Relaxed point defects in Sr2PtTiO6 (I4/m)

Each is one defect in a periodic cell, named by the atoms that it adds and removes. Nearby atoms may have rearranged, and its site needn't be the most stable one. Unless it was free, the lattice is the bulk crystal's, which may come from another functional.

One interstitial Be atom (BeO36Pt6Sr12Ti6), loosely relaxed in r2SCAN:
61
Lattice="8.2927 -2.7642 -3.9562 2.7642 8.2927 -3.9562 8.2927 2.7642 3.9562" pbc="T T T"
O 10.923 5.361 -5.893
Sr 8.333 5.518 -5.9
Sr 10.942 2.786 -5.809
O 12.483 6.842 -4.377
O 6.839 1.315 -4.097
O 7.052 6.72 -4.088
O 9.734 1.444 -4.004
Pt 13.763 2.734 -3.956
Ti 5.481 5.583 -3.963
O 15.28 6.924 -4.025
O 4.509 7.262 -4.002
Pt 13.814 8.265 -3.963
O 9.529 -1.186 -3.881
Ti 11.046 0.011 -3.898
Pt 8.221 2.774 -3.913
O 6.654 4.019 -3.854
O 12.271 4.037 -3.937
O 15.037 4.26 -3.864
Ti 11.121 5.554 -3.923
O 9.808 6.988 -3.932
Pt 2.797 8.276 -3.932
Pt 8.285 8.267 -3.931
O 9.566 4.275 -3.678
O 2.786 2.672 -2.126
Sr 14.038 5.567 -2.138
O 11.542 5.817 -2.074
Sr 11.039 8.351 -2.053
Sr 8.256 -0.019 -1.97
O 5.619 0.155 -1.972
O 11.185 0.189 -2.007
Sr 10.964 2.81 -1.963
O 5.578 5.644 -1.993
O 16.594 5.725 -1.964
O 13.705 8.1 -1.966
Sr 5.574 8.251 -1.98
Sr 13.814 -0.048 -1.905
O 13.726 2.523 -1.948
O 8.181 2.583 -1.917
Sr 8.202 5.517 -1.934
O 8.248 8.108 -1.928
Sr 5.649 2.715 -1.769
Sr 16.3 2.708 -1.817
O 4.167 4.011 -0.189
O 12.25 3.783 -0.112
O 9.579 4.11 -0.094
Pt 12.014 5.733 -0.098
O 9.765 9.51 -0.119
O 3.995 1.293 0.035
O 9.603 1.357 0.043
Ti 13.741 2.696 0.028
O 6.941 4.167 -0.019
Ti 8.324 8.247 0.008
O 15.09 1.264 0.057
Ti 8.283 2.762 0.052
O 11.995 7.689 0.066
O 6.811 1.48 0.201
O 9.31 6.692 0.221
O 12.465 1.309 0.31
Be 10.075 5.409 0.534
Sr 11.083 2.792 1.944
O 8.366 2.877 1.98

One interstitial Be atom (BeO36Pt6Sr12Ti6, charge +1, atomic moments summing to 0.9 μB), loosely relaxed in r2SCAN:
61
Lattice="8.2927 -2.7642 -3.9562 2.7642 8.2927 -3.9562 8.2927 2.7642 3.9562" pbc="T T T"
O 10.935 5.363 -5.904
Sr 8.321 5.511 -5.909
Sr 10.933 2.774 -5.801
O 12.486 6.843 -4.352
O 6.83 1.327 -4.088
O 7.051 6.734 -4.079
O 9.722 1.434 -4.008
Pt 13.758 2.743 -3.951
Ti 11.108 5.549 -3.992
Ti 5.539 5.593 -3.964
O 15.286 6.934 -4.036
O 4.452 7.194 -4.013
Pt 13.816 8.269 -3.959
O 9.546 -1.203 -3.903
Ti 11.05 0.01 -3.889
Pt 8.223 2.775 -3.914
O 6.663 4.026 -3.851
O 12.269 4.046 -3.923
O 15.043 4.259 -3.887
O 9.814 6.985 -3.931
Pt 2.794 8.276 -3.942
Pt 8.295 8.271 -3.93
O 9.568 4.276 -3.693
O 2.821 2.685 -2.153
Sr 14.054 5.567 -2.161
O 11.552 5.81 -2.08
Sr 11.044 8.366 -2.05
Sr 8.277 0.001 -1.972
O 5.616 0.15 -1.973
O 11.162 0.184 -2.001
Sr 10.959 2.796 -1.962
O 5.56 5.631 -1.992
O 16.588 5.723 -1.965
O 13.722 8.102 -1.956
Sr 5.576 8.254 -1.987
Sr 13.806 -0.037 -1.924
O 8.191 2.597 -1.915
O 13.708 2.565 -1.937
Sr 8.206 5.513 -1.921
O 8.27 8.113 -1.932
Sr 5.639 2.726 -1.771
Sr 16.288 2.723 -1.814
O 4.161 4.017 -0.16
Pt 11.955 5.706 -0.179
O 12.258 3.823 -0.062
O 9.574 4.113 -0.071
O 9.783 9.501 -0.106
O 4.003 1.294 0.04
Ti 13.775 2.679 0.046
O 6.927 4.166 -0.014
Ti 8.325 8.253 0.001
O 15.1 1.276 0.06
O 9.602 1.361 0.056
Ti 8.274 2.764 0.052
O 12.034 7.582 0.106
O 6.815 1.474 0.193
O 9.32 6.702 0.231
O 12.45 1.337 0.287
Be 10.045 5.407 0.567
Sr 11.062 2.792 1.959
O 8.344 2.874 1.983

One interstitial Be atom (BeO78Pt13Sr26Ti13, charge +2), relaxed in r2SCAN:
131
Lattice="11.0569 5.5284 0 8.2927 -8.2927 -3.9562 -2.7642 -2.7642 -11.8687" pbc="T T T"
Sr 5.519 -8.288 -13.87
O 8.298 -8.288 -13.876
Sr 8.329 -5.536 -13.874
O 13.816 -2.738 -13.867
O 5.52 -5.488 -13.826
O 11.058 -5.5 -13.815
Sr 13.823 -5.449 -13.776
Sr 11.056 -2.751 -13.832
Pt 8.288 -8.278 -11.87
O 6.668 -7.103 -11.872
O 12.246 -7.03 -11.882
O 9.511 -6.683 -11.874
O 3.952 -6.593 -11.869
Ti 5.595 -5.561 -11.869
Ti 11.051 -5.507 -11.864
O 1.582 -4.402 -11.861
O 7.136 -4.439 -11.869
O -1.145 -3.949 -11.869
O 9.885 -3.912 -11.863
O 15.407 -3.941 -11.874
O 4.542 -3.683 -11.874
Pt 2.694 -2.765 -11.872
Pt 8.242 -2.794 -11.868
Pt 13.815 -2.711 -11.864
Be 5.08 -2.263 -11.873
O 6.479 -1.729 -11.872
O 1.083 -1.619 -11.872
O 12.196 -1.539 -11.863
O 3.992 -1.195 -11.882
O 9.419 -1.142 -11.873
Ti 11.021 -0.001 -11.866
Ti 5.578 0.206 -11.868
O 7.156 1.132 -11.865
O 12.605 -4.307 -11.848
Sr 5.52 -8.295 -9.87
O 8.289 -8.277 -9.867
Sr 2.75 -5.519 -9.854
O 5.526 -5.479 -9.916
Sr 8.322 -5.54 -9.859
O 11.045 -5.511 -9.92
Sr 13.829 -5.507 -9.89
Sr -0.023 -2.76 -9.876
Sr 11.061 -2.76 -9.892
O 2.764 -2.735 -9.862
O 13.814 -2.731 -9.864
Sr 2.763 0.007 -9.856
O 5.548 0.009 -9.939
O 11.022 -0.003 -9.914
O 8.298 2.786 -9.862
O 8.239 -2.793 -9.847
Sr 8.315 -0.001 -9.829
Sr 5.604 -2.837 -9.47
Ti 8.302 -8.291 -7.917
O 9.835 -7.101 -7.922
O 7.099 -6.769 -7.904
Pt 5.532 -5.537 -7.897
Pt 11.066 -5.522 -7.915
O 3.977 -4.263 -7.905
O 9.502 -4.294 -7.913
O 15.013 -4.282 -7.913
O 1.224 -3.936 -7.931
O 12.288 -3.941 -7.911
O 17.818 -3.945 -7.909
Ti 8.353 -2.771 -7.874
Ti 2.73 -2.747 -7.894
Ti 13.813 -2.75 -7.919
O -1.209 -1.575 -7.904
O 9.829 -1.556 -7.909
O 15.348 -1.563 -7.939
O 4.275 -1.537 -7.852
O 7.077 -1.252 -7.9
O 1.579 -1.189 -7.906
O 12.641 -1.205 -7.902
Pt 5.525 0.026 -7.917
Pt 11.062 0.018 -7.914
O 9.475 1.24 -7.904
O 6.763 1.6 -7.914
Ti 8.295 2.802 -7.914
O 6.81 -4.004 -7.77
O 8.302 -8.295 -5.959
Sr 13.82 -5.52 -5.976
O 2.732 -2.773 -5.96
O 8.33 -2.77 -5.958
O 13.841 -2.757 -5.957
Sr 16.594 -2.705 -5.995
Sr 8.276 0.023 -5.991
O 8.288 2.795 -5.956
O 5.513 -5.57 -5.902
Sr 8.287 -5.524 -5.948
O 11.079 -5.531 -5.912
Sr 5.53 -2.75 -5.88
Sr 11.081 -2.757 -5.928
Sr 2.761 0.014 -5.949
O 5.517 0.017 -5.923
O 11.122 0.046 -5.918
Sr 13.845 0.016 -5.941
Sr 11.038 2.776 -5.934
O 9.58 -1.24 -4.107
Pt 8.308 -8.281 -3.955
O 9.463 -6.668 -3.964
Ti 5.525 -5.533 -3.95
Ti 11.054 -5.529 -3.962
O 12.644 -4.386 -3.956
O 7.062 -4.345 -3.961
O 4.351 -3.975 -3.968
O 9.893 -3.994 -3.958
Pt 2.761 -2.762 -3.959
Pt 8.309 -2.781 -3.974
Pt 13.832 -2.753 -3.954
O 12.255 -1.557 -3.965
O 1.176 -1.545 -3.966
O 6.751 -1.511 -3.972
O 3.99 -1.188 -3.983
Ti 5.492 0.018 -3.978
Ti 11.112 0.003 -3.999
O 7.043 1.217 -4.013
O 9.849 1.506 -3.965
O 4.346 1.553 -3.974
Pt 8.293 2.784 -3.957
O 15.435 -3.938 -3.945
O 17.74 -1.571 -3.942
O 15.017 -1.151 -3.938
O 12.6 1.19 -3.923
Sr 8.37 -0.085 -2.4
O 2.754 -2.756 -1.955
Sr 5.512 -2.759 -2.015
Sr 2.741 -0.004 -2.002
O 5.513 0.006 -2.016
O 11 -0.041 -2.02
Sr 11.078 2.756 -2.037
O 8.318 2.786 -1.932
